Relaxed structures: GaAs0.375Sb0.625/GaSb on GaAs0.1875Sb0.8125(001)

Each layer is strained to the substrate's lattice, and an alloy is one quasirandom cell.

Bulk GaAs0.375Sb0.625, strained in its (001) plane (GaAs0.375Sb0.625), relaxed in r2SCAN+rVV10:
{"group": "Pm", "cell": {"a": 8.518, "b": 8.518, "c": 11.718, "beta": 90.0}, "sites": [["As", "1a", 0.0034, 0, 0.4322], ["As", "1a", 0.4947, 0, 0.9429], ["As", "1a", 0.498, 0, 0.4328], ["As", "1b", 0.4959, 0.5, 0.4328], ["As", "2c", 0.2547, 0.2468, 0.1926], ["Ga", "1a", 0.2522, 0, 0.3124], ["Ga", "1a", 0.2627, 0, 0.8173], ["Ga", "1a", 0.7355, 0, 0.8217], ["Ga", "1a", 0.75, 0, 0.3239], ["Ga", "1b", 0.2502, 0.5, 0.8074], ["Ga", "1b", 0.2613, 0.5, 0.3057], ["Ga", "1b", 0.736, 0.5, 0.3164], ["Ga", "1b", 0.7501, 0.5, 0.8127], ["Ga", "2c", 0.001, 0.2359, 0.5554], ["Ga", "2c", 0.0135, 0.2494, 0.0737], ["Ga", "2c", 0.4883, 0.2378, 0.0651], ["Ga", "2c", 0.4981, 0.2494, 0.5473], ["Sb", "1a", 0.0034, 0, 0.9419], ["Sb", "1b", 0.0015, 0.5, 0.4338], ["Sb", "1b", 0.0048, 0.5, 0.942], ["Sb", "1b", 0.4958, 0.5, 0.9414], ["Sb", "2c", 0.2534, 0.2456, 0.6826], ["Sb", "2c", 0.7461, 0.2459, 0.6836], ["Sb", "2c", 0.7472, 0.2466, 0.1909]]}

A superlattice of the two layers (11 As, 48 Ga and 37 Sb atoms), relaxed in r2SCAN:
96
Lattice="8.5178 0 0 0 8.5178 0 0 0 36.1283" pbc="T T T"
Ga 4.149 0.025 0.779
Ga 4.149 4.234 0.779
Ga 0.116 4.261 0.814
Ga 0.116 8.515 0.814
Sb 6.375 0.013 2.225
Sb 6.375 4.246 2.225
As 2.149 0.011 2.255
As 2.149 4.247 2.255
Ga 2.203 6.388 3.604
Ga 2.143 2.129 3.656
Ga 6.291 6.388 3.726
Ga 6.385 2.129 3.778
As 0.023 2.129 5.072
As 4.241 2.129 5.072
Sb 0.013 6.388 5.127
As 4.225 6.388 5.075
Ga 4.242 0.006 6.429
Ga 4.242 4.253 6.429
Ga 0.009 0.128 6.538
Ga 0.009 4.131 6.538
Sb 2.16 0.04 8.032
Sb 6.352 0.037 8.04
Sb 2.16 4.219 8.032
Sb 6.352 4.222 8.04
Ga 2.131 6.388 9.502
Ga 2.239 2.129 9.622
Ga 6.389 6.388 9.557
Ga 6.263 2.129 9.665
Sb 0.026 2.129 11.086
As 4.217 2.129 11.093
Sb 0.037 6.388 11.086
Sb 4.226 6.388 11.078
Ga 4.165 0.106 12.535
Ga 4.165 4.153 12.535
Ga 0.112 0.005 12.639
Ga 0.112 4.254 12.639
As 2.174 0.03 14.03
Sb 6.362 0.032 14.027
As 2.174 4.229 14.03
Sb 6.362 4.227 14.027
Ga 2.24 6.388 15.356
Ga 2.148 2.129 15.45
Ga 6.254 6.388 15.5
Ga 6.392 2.129 15.604
Sb 0.023 6.388 16.841
As 0.041 2.129 16.878
As 4.233 2.129 16.885
As 4.213 6.388 16.885
Ga 4.231 0.008 18.24
Ga 4.231 4.251 18.24
Ga 0.029 0.092 18.297
Ga 0.029 4.167 18.297
Sb 6.377 0.017 19.796
Sb 6.376 4.242 19.796
Sb 2.144 0.017 19.851
Sb 2.144 4.242 19.851
Ga 6.391 6.388 21.34
Ga 2.152 2.129 21.41
Ga 6.366 2.129 21.375
Ga 2.13 6.388 21.377
Sb 8.511 2.129 22.922
Sb 4.268 6.388 22.918
Sb 8.511 6.388 22.919
Sb 4.267 2.129 22.962
Ga 8.516 0 24.479
Ga 4.262 4.269 24.491
Ga 8.516 4.259 24.479
Ga 4.262 8.508 24.491
Sb 2.127 4.262 26.042
Sb 6.391 4.262 26.039
Sb 2.127 8.515 26.042
Sb 6.391 8.515 26.039
Ga 2.13 2.129 27.601
Ga 6.389 2.129 27.587
Ga 2.129 6.388 27.605
Ga 6.39 6.388 27.59
Sb 8.508 6.388 29.148
Sb 4.27 2.129 29.152
Sb 8.509 2.129 29.151
Sb 4.269 6.388 29.154
Ga 4.275 0 30.712
Ga 4.275 4.259 30.712
Ga 8.503 4.263 30.703
Ga 8.503 8.514 30.703
Sb 2.126 4.262 32.229
Sb 2.126 8.514 32.229
Sb 6.394 4.263 32.295
Sb 6.394 8.513 32.295
Ga 2.113 2.129 33.763
Ga 2.133 6.388 33.777
Ga 6.403 2.129 33.855
Ga 6.389 6.388 33.874
Sb 4.213 2.129 35.332
Sb 0.046 2.129 35.384
Sb 0.05 6.388 35.381
Sb 4.214 6.388 35.381
